Relaxed surfaces of Cu3Be (P4/mmm)

Miller indices refer to the conventional cell with roughly a = 2.6 Å, c = 6.3 Å. A slab's termination, or an adsorbate's site, needn't be the most stable one. Unless it was free, the lattice is the bulk crystal's, which may come from another functional.

A (001) slab with H added as an adsorbate (Be8Cu24H), relaxed in RPBE with the first 20 atoms held:
33
Lattice="5.3185 0 0 0 5.3185 0 0 0 25.0478" pbc="T T F"
Cu 1.33 1.33 5.79
Cu 3.989 1.33 5.79
Cu 1.33 3.989 5.79
Cu 3.989 3.989 5.79
Be 0 0 7.14
Be 2.659 0 7.14
Be 0 2.659 7.14
Be 2.659 2.659 7.14
Cu 1.33 1.33 8.596
Cu 3.989 1.33 8.596
Cu 1.33 3.989 8.596
Cu 3.989 3.989 8.596
Cu 0 0 10.382
Cu 2.659 0 10.382
Cu 0 2.659 10.382
Cu 2.659 2.659 10.382
Cu 1.33 1.33 12.165
Cu 3.989 1.33 12.165
Cu 1.33 3.989 12.165
Cu 3.989 3.989 12.165
Be 2.659 0.045 13.551
Be 2.659 2.614 13.551
Be 0 2.661 13.557
Be 0 5.317 13.557
Cu 1.348 3.989 14.925
Cu 3.971 3.989 14.925
Cu 1.285 1.33 15.014
Cu 4.033 1.33 15.014
Cu 2.659 0.008 16.676
Cu 2.659 2.651 16.676
Cu 0 2.708 16.778
Cu 0 5.269 16.778
H 0 3.989 17.839

A (001) slab with H added as an adsorbate (Be8Cu24H), relaxed in RPBE with the first 20 atoms held:
33
Lattice="5.3185 0 0 0 5.3185 0 0 0 25.0478" pbc="T T F"
Cu 1.33 1.33 5.79
Cu 3.989 1.33 5.79
Cu 1.33 3.989 5.79
Cu 3.989 3.989 5.79
Be 0 0 7.14
Be 2.659 0 7.14
Be 0 2.659 7.14
Be 2.659 2.659 7.14
Cu 1.33 1.33 8.596
Cu 3.989 1.33 8.596
Cu 1.33 3.989 8.596
Cu 3.989 3.989 8.596
Cu 0 0 10.382
Cu 2.659 0 10.382
Cu 0 2.659 10.382
Cu 2.659 2.659 10.382
Cu 1.33 1.33 12.165
Cu 3.989 1.33 12.165
Cu 1.33 3.989 12.165
Cu 3.989 3.989 12.165
Be 2.691 2.691 13.561
Be 5.286 2.691 13.561
Be 2.691 5.286 13.561
Be 5.286 5.286 13.561
Cu 1.33 1.33 14.863
Cu 3.989 1.33 14.962
Cu 1.33 3.989 14.962
Cu 3.989 3.989 15.109
Cu 0.039 0.039 16.743
Cu 2.62 0.039 16.743
Cu 0.039 2.62 16.743
Cu 2.62 2.62 16.743
H 1.33 1.33 17.33

A (001) slab with H added as an adsorbate (Be8Cu24H), relaxed in RPBE with the first 20 atoms held:
33
Lattice="5.3185 0 0 0 5.3185 0 0 0 25.0478" pbc="T T F"
Cu 0 0 5.833
Cu 2.659 0 5.833
Cu 0 2.659 5.833
Cu 2.659 2.659 5.833
Cu 1.33 1.33 7.564
Cu 3.989 1.33 7.564
Cu 1.33 3.989 7.564
Cu 3.989 3.989 7.564
Be 0 0 8.993
Be 2.659 0 8.993
Be 0 2.659 8.993
Be 2.659 2.659 8.993
Cu 1.33 1.33 10.382
Cu 3.989 1.33 10.382
Cu 1.33 3.989 10.382
Cu 3.989 3.989 10.382
Cu 0 0 12.165
Cu 2.659 0 12.165
Cu 0 2.659 12.165
Cu 2.659 2.659 12.165
Cu 1.328 1.328 13.953
Cu 3.99 1.328 13.953
Cu 1.328 3.99 13.953
Cu 3.99 3.99 13.953
Be 2.659 2.659 15.347
Be 0 0 15.413
Be 2.659 0 15.365
Be 0 2.659 15.365
Cu 1.32 1.32 16.733
Cu 3.999 1.32 16.733
Cu 1.32 3.999 16.733
Cu 3.999 3.999 16.733
H 2.659 2.659 17.114

A (001) slab with H added as an adsorbate (Be8Cu24H), relaxed in RPBE with the first 20 atoms held:
33
Lattice="5.3185 0 0 0 5.3185 0 0 0 25.0478" pbc="T T F"
Cu 1.33 1.33 5.79
Cu 3.989 1.33 5.79
Cu 1.33 3.989 5.79
Cu 3.989 3.989 5.79
Be 0 0 7.14
Be 2.659 0 7.14
Be 0 2.659 7.14
Be 2.659 2.659 7.14
Cu 1.33 1.33 8.596
Cu 3.989 1.33 8.596
Cu 1.33 3.989 8.596
Cu 3.989 3.989 8.596
Cu 0 0 10.382
Cu 2.659 0 10.382
Cu 0 2.659 10.382
Cu 2.659 2.659 10.382
Cu 1.33 1.33 12.165
Cu 3.989 1.33 12.165
Cu 1.33 3.989 12.165
Cu 3.989 3.989 12.165
Be 2.659 0 13.543
Be 0 2.659 13.543
Be 2.659 2.659 13.526
Be 0 0 13.579
Cu 1.326 1.326 14.961
Cu 3.993 1.326 14.961
Cu 1.326 3.993 14.961
Cu 3.993 3.993 14.961
Cu 2.659 0 16.724
Cu 0 2.659 16.724
Cu 2.659 2.659 16.665
Cu 0 0 16.762
H 0 0 18.288
